Relaxed point defects in RhB (P-6m2)

Each is one defect in a periodic cell, named by the atoms that it adds and removes. Nearby atoms may have rearranged, and its site needn't be the most stable one. Unless it was free, the lattice is the bulk crystal's, which may come from another functional.

One interstitial H atom (B6HRh6), relaxed in r2SCAN with the lattice free:
13
Lattice="0 5.2245 0 4.5245 -2.6122 0 0 0 -5.4047" pbc="T T T"
B 1.516 -0.863 -4.053
B 4.518 -0.887 -4.053
B 2.996 1.749 -4.053
Rh 3.024 0.008 -2.747
Rh 1.488 2.62 -2.747
Rh 4.518 2.596 -2.747
B 1.516 -0.863 -1.44
B 4.518 -0.887 -1.44
B 2.996 1.749 -1.44
Rh 4.518 -2.572 -0.044
Rh 2.975 -0.02 -0.044
H 4.518 0.871 -0.044
Rh 1.536 2.592 -0.044
